Relaxed structures: P63/m PrBr3(10-10) on F-43m GaAs(111)A

3 cells of PrBr3(10-10) on 8 of GaAs(111)A, with [1-210] along [10-1]; the film is strained by +3.9% and +0.7% in the plane and −2.8% along its normal. The learned potential PET-MAD placed the film on the substrate, for up to three pairs of terminations. DFT then relaxed up to 6 Å on each side of the interface, with the rest of the substrate held and the rest of the film rigid, and the same atoms of each slab alone.

The interface (56 As, 54 Br, 56 Ga and 18 Pr atoms), relaxed in r2SCAN+rVV10:
184
Lattice="7.9899 0 0 0 13.8389 0 0 0 56" pbc="T T F"
Ga 7.988 0.003 6.552
Ga 3.993 6.923 6.552
As 3.997 2.301 7.417
As 0.002 9.221 7.417
As 7.989 2.205 7.842
As 2.09 5.814 7.837
As 5.909 5.815 7.831
As 3.994 9.125 7.842
As 1.914 12.734 7.831
As 6.084 12.733 7.837
Ga 3.997 0.145 8.499
Ga 2.13 3.381 8.494
Ga 5.86 3.386 8.498
Ga 0.002 7.064 8.499
Ga 1.865 10.306 8.498
Ga 6.125 10.3 8.494
Ga 0.009 -0.001 9.06
Ga 4.004 6.918 9.06
As 1.994 3.462 11.024
As 5.996 3.461 11.027
As 0.001 6.913 11.026
As 2.001 10.381 11.027
As 5.989 10.381 11.024
As 3.996 13.832 11.026
As -0.001 -0.001 11.363
As 3.994 6.918 11.363
Ga 1.998 1.153 11.916
Ga 5.992 1.153 11.916
Ga 0 4.613 11.916
Ga 3.995 4.613 11.916
Ga 1.998 8.073 11.916
Ga 5.992 8.073 11.916
Ga 0 11.532 11.916
Ga 3.995 11.532 11.916
As 1.998 1.153 14.362
As 5.992 1.153 14.362
As 0 4.613 14.362
As 3.995 4.613 14.362
As 1.998 8.073 14.362
As 5.992 8.073 14.362
As 0 11.532 14.362
As 3.995 11.532 14.362
Ga 0 2.307 15.177
Ga 3.995 2.307 15.177
Ga 1.998 5.766 15.177
Ga 5.992 5.766 15.177
Ga 0 9.226 15.177
Ga 3.995 9.226 15.177
Ga 1.998 12.686 15.177
Ga 5.992 12.686 15.177
As 0 2.307 17.624
As 3.995 2.307 17.624
As 1.998 5.766 17.624
As 5.992 5.766 17.624
As 0 9.226 17.624
As 3.995 9.226 17.624
As 1.998 12.686 17.624
As 5.992 12.686 17.624
Ga 0 0 18.439
Ga 3.995 0 18.439
Ga 1.998 3.46 18.439
Ga 5.992 3.46 18.439
Ga 0 6.919 18.439
Ga 3.995 6.919 18.439
Ga 1.998 10.379 18.439
Ga 5.992 10.379 18.439
As 0 0 20.886
As 3.995 0 20.886
As 1.998 3.46 20.886
As 5.992 3.46 20.886
As 0 6.919 20.886
As 3.995 6.919 20.886
As 1.998 10.379 20.886
As 5.992 10.379 20.886
Ga 1.998 1.153 21.701
Ga 5.992 1.153 21.701
Ga 0 4.613 21.701
Ga 3.995 4.613 21.701
Ga 1.998 8.073 21.701
Ga 5.992 8.073 21.701
Ga 0 11.532 21.701
Ga 3.995 11.532 21.701
As 2.003 1.136 24.131
As 6.01 1.175 24.126
As 0.011 4.63 24.146
As 3.973 4.624 24.136
As 7.978 11.543 24.146
As 2.016 8.083 24.158
As 5.985 8.067 24.151
As 3.984 11.535 24.164
Ga 3.995 2.31 24.92
Ga 0.001 9.228 24.944
Ga 0.031 2.315 24.96
Ga 5.975 5.749 24.979
Ga 2.001 5.788 25.035
Ga 4.008 9.227 25.041
Ga 1.974 12.686 25.025
Ga 5.984 12.719 24.974
As 0.045 2.034 27.413
As 3.993 2.3 27.421
As 5.689 5.868 27.435
As 6.246 12.889 27.431
Ga 6.155 3.52 27.517
Ga 1.865 3.573 27.535
As 2.235 5.938 27.542
As 4.03 8.972 27.545
As 0 9.226 27.451
As 1.724 12.819 27.532
Ga 3.978 13.659 27.548
Ga 7.938 6.729 27.581
Ga 2.159 10.463 27.591
Ga 5.863 10.524 27.579
Br 6.602 2.35 30.613
Br 6.732 6.933 30.585
Br 6.7 11.432 30.587
Br 1.829 2.307 31.818
Br 1.863 6.908 31.888
Br 1.86 11.506 31.852
Pr 7.662 13.828 32.215
Pr 7.663 4.611 32.29
Pr 7.691 9.199 32.298
Br 4.599 13.815 32.431
Br 4.593 4.624 32.467
Br 4.608 9.197 32.474
Br 6.849 2.273 34.182
Br 6.857 6.898 34.208
Br 6.856 11.545 34.175
Pr 3.72 2.293 34.322
Pr 3.715 6.908 34.347
Pr 3.724 11.516 34.33
Br 1.628 4.582 34.605
Br 1.632 9.226 34.622
Br 1.633 13.836 34.557
Br 4.92 4.594 36.021
Br 4.92 9.207 36.021
Br 4.92 13.82 36.021
Br 2.429 2.305 37.183
Br 2.429 6.918 37.183
Br 2.429 11.531 37.183
Br 5.779 2.289 38.592
Br 5.779 6.902 38.592
Br 5.779 11.514 38.592
Pr 3.677 4.601 38.849
Pr 3.677 9.213 38.849
Pr 3.677 13.826 38.849
Br 0.538 4.604 39.153
Br 0.538 9.217 39.153
Br 0.538 13.83 39.153
Br 2.816 2.293 40.733
Br 2.816 6.906 40.733
Br 2.816 11.519 40.733
Pr 7.667 2.296 41.037
Pr 7.667 6.909 41.037
Pr 7.667 11.522 41.037
Br 5.563 0 41.295
Br 5.563 4.613 41.295
Br 5.563 9.226 41.295
Br 0.926 4.594 42.703
Br 0.926 9.207 42.703
Br 0.926 13.82 42.703
Br 6.424 2.305 43.865
Br 6.424 6.918 43.865
Br 6.424 11.531 43.865
Br 1.746 2.294 45.318
Br 1.746 6.907 45.318
Br 1.746 11.52 45.318
Pr 7.643 4.604 45.563
Pr 7.643 9.217 45.563
Pr 7.643 13.83 45.563
Br 4.515 4.604 45.812
Br 4.515 9.217 45.812
Br 4.515 13.83 45.812
Br 6.765 2.299 47.473
Br 6.765 6.912 47.473
Br 6.765 11.525 47.473
Pr 3.696 2.301 47.745
Pr 3.696 6.914 47.745
Pr 3.696 11.527 47.745
Br 1.514 4.603 48.06
Br 1.514 9.216 48.06
Br 1.514 13.829 48.06
Br 4.614 4.603 49.509
Br 4.614 9.216 49.509
Br 4.614 13.829 49.509

The strained slab of P63/m PrBr3(10-10) alone (54 Br and 18 Pr atoms), relaxed in r2SCAN+rVV10:
72
Lattice="7.9899 0 0 0 13.8389 0 0 0 33.6" pbc="T T F"
Br 4.767 0.238 7.292
Br 4.767 4.851 7.292
Br 4.767 9.464 7.292
Br 7.845 0.238 8.725
Br 7.845 4.851 8.725
Br 7.845 9.464 8.725
Pr 5.663 2.544 9.064
Pr 5.663 7.157 9.064
Pr 5.663 11.77 9.064
Br 2.609 2.544 9.291
Br 2.609 7.157 9.291
Br 2.609 11.77 9.291
Br 4.844 0.237 10.973
Br 4.844 4.85 10.973
Br 4.844 9.463 10.973
Pr 1.717 0.237 11.191
Pr 1.717 4.85 11.191
Pr 1.717 9.463 11.191
Br 7.616 2.546 11.434
Br 7.616 7.159 11.434
Br 7.616 11.772 11.434
Br 2.932 2.539 12.88
Br 2.932 7.152 12.88
Br 2.932 11.765 12.88
Br 0.44 0.25 14.043
Br 0.44 4.863 14.043
Br 0.44 9.476 14.043
Br 3.79 0.234 15.451
Br 3.79 4.847 15.451
Br 3.79 9.46 15.451
Pr 1.688 2.546 15.709
Pr 1.688 7.159 15.709
Pr 1.688 11.771 15.709
Br 6.539 2.549 16.012
Br 6.539 7.162 16.012
Br 6.539 11.775 16.012
Br 0.828 0.238 17.592
Br 0.828 4.851 17.592
Br 0.828 9.464 17.592
Pr 5.679 0.241 17.896
Pr 5.679 4.854 17.896
Pr 5.679 9.467 17.896
Br 3.575 2.558 18.154
Br 3.575 7.171 18.154
Br 3.575 11.784 18.154
Br 6.927 2.539 19.562
Br 6.927 7.152 19.562
Br 6.927 11.765 19.562
Br 4.435 0.25 20.724
Br 4.435 4.863 20.724
Br 4.435 9.476 20.724
Br 7.747 0.239 22.178
Br 7.747 4.852 22.178
Br 7.747 9.465 22.178
Pr 5.654 2.55 22.422
Pr 5.654 7.162 22.422
Pr 5.654 11.775 22.422
Br 2.527 2.55 22.671
Br 2.527 7.162 22.671
Br 2.527 11.775 22.671
Br 4.776 0.244 24.332
Br 4.776 4.857 24.332
Br 4.776 9.47 24.332
Pr 1.708 0.246 24.604
Pr 1.708 4.859 24.604
Pr 1.708 9.472 24.604
Br 7.515 2.548 24.92
Br 7.515 7.161 24.92
Br 7.515 11.774 24.92
Br 2.625 2.548 26.368
Br 2.625 7.161 26.368
Br 2.625 11.774 26.368

The interface (56 As, 54 Br, 56 Ga and 18 Pr atoms), relaxed in r2SCAN+rVV10:
184
Lattice="7.9899 0 0 0 13.8389 0 0 0 56" pbc="T T F"
As 4.051 2.331 6.737
As 7.944 2.33 6.739
As 5.997 5.704 6.734
As 3.949 9.249 6.739
As 0.056 9.25 6.737
As 2.002 12.624 6.734
Ga 0.418 0.232 7.836
Ga 3.59 0.231 7.833
Ga 2.004 2.982 7.833
Ga 5.997 3.459 7.814
Ga 4.413 7.151 7.836
Ga 7.585 7.151 7.833
Ga 5.999 9.901 7.833
Ga 2.002 10.379 7.814
As 2 3.481 10.242
As 0.018 6.909 10.246
As 3.98 6.908 10.245
As 5.995 10.4 10.242
As 4.013 13.829 10.246
As 7.974 13.827 10.245
As 5.994 3.458 10.268
As 1.999 10.378 10.268
Ga 1.998 1.155 11.07
Ga 5.993 1.17 11.066
Ga 4.011 4.605 11.067
Ga 7.975 4.605 11.066
Ga 1.998 8.089 11.066
Ga 5.993 8.075 11.07
Ga 0.016 11.524 11.067
Ga 3.98 11.525 11.066
As 1.998 1.153 13.524
As 5.992 1.153 13.524
As 0 4.613 13.524
As 3.995 4.613 13.524
As 1.998 8.073 13.524
As 5.992 8.073 13.524
As 0 11.532 13.524
As 3.995 11.532 13.524
Ga 0 2.307 14.339
Ga 3.995 2.307 14.339
Ga 1.998 5.766 14.339
Ga 5.992 5.766 14.339
Ga 0 9.226 14.339
Ga 3.995 9.226 14.339
Ga 1.998 12.686 14.339
Ga 5.992 12.686 14.339
As 0 2.307 16.786
As 3.995 2.307 16.786
As 1.998 5.766 16.786
As 5.992 5.766 16.786
As 0 9.226 16.786
As 3.995 9.226 16.786
As 1.998 12.686 16.786
As 5.992 12.686 16.786
Ga 0 0 17.601
Ga 3.995 0 17.601
Ga 1.998 3.46 17.601
Ga 5.992 3.46 17.601
Ga 0 6.919 17.601
Ga 3.995 6.919 17.601
Ga 1.998 10.379 17.601
Ga 5.992 10.379 17.601
As 0 0 20.047
As 3.995 0 20.047
As 1.998 3.46 20.047
As 5.992 3.46 20.047
As 0 6.919 20.047
As 3.995 6.919 20.047
As 1.998 10.379 20.047
As 5.992 10.379 20.047
Ga 1.998 1.153 20.863
Ga 5.992 1.153 20.863
Ga 0 4.613 20.863
Ga 3.995 4.613 20.863
Ga 1.998 8.073 20.863
Ga 5.992 8.073 20.863
Ga 0 11.532 20.863
Ga 3.995 11.532 20.863
As 1.998 1.153 23.309
As 5.992 1.153 23.309
As 0 4.613 23.309
As 3.995 4.613 23.309
As 1.998 8.073 23.309
As 5.992 8.073 23.309
As 0 11.532 23.309
As 3.995 11.532 23.309
Ga 0.007 2.307 23.786
Ga 3.994 9.232 24.001
Ga 5.988 5.733 24.129
Ga 0.006 9.235 24.078
Ga 3.984 2.334 24.245
Ga 1.973 12.697 24.213
Ga 6.013 12.666 24.231
Ga 1.993 5.77 24.33
As 7.961 2.301 26.082
As 3.946 9.21 26.367
As 0.013 9.255 26.493
As 5.953 5.608 26.555
As 3.902 2.392 26.807
As 6.05 12.605 26.808
As 1.866 12.776 26.761
As 1.9 5.846 27.005
Ga 4.005 0.003 27.186
Ga 2.03 10.381 27.253
Ga 6.179 3.281 27.409
Ga 7.858 0.376 27.525
Ga 1.577 3.403 27.531
Ga 4.16 7.013 27.502
Ga 7.671 7.056 27.513
Ga 5.933 10.076 27.464
As 5.825 8.069 29.121
As 7.709 2.352 29.205
Br 2.468 9.93 29.533
Br 4.634 0.062 30.087
Br 4.618 4.736 30.158
Br 7.874 4.953 31.556
Pr 5.856 2.519 31.715
Br 7.628 9.612 31.669
Br 7.816 13.831 31.665
Pr 5.689 7.04 31.93
Br 2.591 2.462 32.138
Br 2.586 7.192 32.118
Pr 5.633 11.875 32.188
Br 2.591 11.827 32.296
Br 4.754 9.423 33.705
Br 4.848 4.754 33.78
Br 4.883 0.339 33.856
Pr 1.764 4.841 34.02
Pr 1.723 0.264 34.112
Pr 1.652 9.461 34.084
Br 7.651 2.563 34.233
Br 7.627 7.159 34.325
Br 7.56 11.765 34.495
Br 2.958 2.539 35.751
Br 2.958 7.152 35.751
Br 2.958 11.765 35.751
Br 0.466 0.25 36.914
Br 0.466 4.863 36.914
Br 0.466 9.476 36.914
Br 3.816 0.233 38.322
Br 3.816 4.846 38.322
Br 3.816 9.459 38.322
Pr 1.714 2.545 38.58
Pr 1.714 7.158 38.58
Pr 1.714 11.771 38.58
Br 6.565 2.549 38.883
Br 6.565 7.162 38.883
Br 6.565 11.775 38.883
Br 0.854 0.238 40.464
Br 0.854 4.851 40.464
Br 0.854 9.464 40.464
Pr 5.705 0.241 40.767
Pr 5.705 4.854 40.767
Pr 5.705 9.467 40.767
Br 3.601 2.558 41.025
Br 3.601 7.171 41.025
Br 3.601 11.784 41.025
Br 6.953 2.539 42.433
Br 6.953 7.152 42.433
Br 6.953 11.765 42.433
Br 4.461 0.25 43.596
Br 4.461 4.863 43.596
Br 4.461 9.476 43.596
Br 7.773 0.238 45.049
Br 7.773 4.851 45.049
Br 7.773 9.464 45.049
Pr 5.681 2.549 45.293
Pr 5.681 7.162 45.293
Pr 5.681 11.775 45.293
Br 2.553 2.549 45.542
Br 2.553 7.162 45.542
Br 2.553 11.775 45.542
Br 4.802 0.244 47.203
Br 4.802 4.857 47.203
Br 4.802 9.47 47.203
Pr 1.734 0.246 47.475
Pr 1.734 4.859 47.475
Pr 1.734 9.472 47.475
Br 7.541 2.548 47.791
Br 7.541 7.161 47.791
Br 7.541 11.774 47.791
Br 2.651 2.548 49.239
Br 2.651 7.161 49.239
Br 2.651 11.774 49.239
